Relaxed crystal structures

Th2SeS2 (C2/m), relaxed in r2SCAN:
{"group": "C2/m", "cell": {"a": 7.193, "b": 12.183, "c": 7.041, "beta": 111.67}, "sites": [["Th", "2b", 0, 0.5, 0], ["Th", "2c", 0, 0, 0.5], ["Th", "4h", 0, 0.6771, 0.5], ["Se", "4i", 0.2389, 0, 0.2397], ["S", "8j", 0.2396, 0.3343, 0.2526]]}

Zr2SeS2 (Immm), relaxed in r2SCAN:
{"group": "Immm", "cell": {"a": 3.723, "b": 11.321, "c": 5.112}, "sites": [["Zr", "4g", 0, 0.3279, 0], ["Se", "2c", 0.5, 0.5, 0], ["S", "4h", 0, 0.3349, 0.5]]}

Zr2SeS2 (Cc), relaxed in r2SCAN:
{"group": "Cc", "cell": {"a": 6.356, "b": 11.086, "c": 6.335, "beta": 108.76}, "sites": [["Zr", "4a", 0.9818, 0.4086, 0.2386], ["Zr", "4a", -0.0001, 0.7506, 0.2481], ["S", "4a", 0.2391, 0.2499, 0.4882], ["Se", "4a", 0.2626, 0.5743, 0.4871], ["S", "4a", 0.2412, 0.9165, 0.5063]]}

Ti2SeS2 (C2/m), relaxed in r2SCAN:
{"group": "C2/m", "cell": {"a": 6.115, "b": 10.466, "c": 6.213, "beta": 110.97}, "sites": [["Ti", "2b", 0, 0.5, 0], ["Ti", "2c", 0, 0, 0.5], ["Ti", "4h", 0, 0.6828, 0.5], ["Se", "4i", 0.2406, 0, 0.243], ["S", "8j", 0.2413, 0.3348, 0.2506]]}

Zr2SeS2 (C2/m), relaxed in r2SCAN:
{"group": "C2/m", "cell": {"a": 15.908, "b": 3.711, "c": 7.436, "beta": 103.7}, "sites": [["Zr", "2a", 0, 0, 0], ["Zr", "2c", 0, 0, 0.5], ["Zr", "4i", 0.6689, 0, 0.3463], ["Se", "4i", 0.1712, 0, 0.0852], ["S", "4i", 0.4968, 0, 0.2481], ["S", "4i", 0.1654, 0, 0.5903]]}

Ti2SeS2 (P-1), relaxed in r2SCAN:
{"group": "P-1", "cell": {"a": 6.797, "b": 6.923, "c": 6.74, "alpha": 53.08, "beta": 53.21, "gamma": 52.29}, "sites": [["Ti", "1a", 0, 0, 0], ["Ti", "1h", 0.5, 0.5, 0.5], ["Ti", "2i", 0.3252, 0.3554, 0.3229], ["Se", "2i", 0.5759, 0.9223, 0.238], ["S", "2i", 0.2513, 0.5956, 0.9067], ["S", "2i", 0.9204, 0.2561, 0.5787]]}
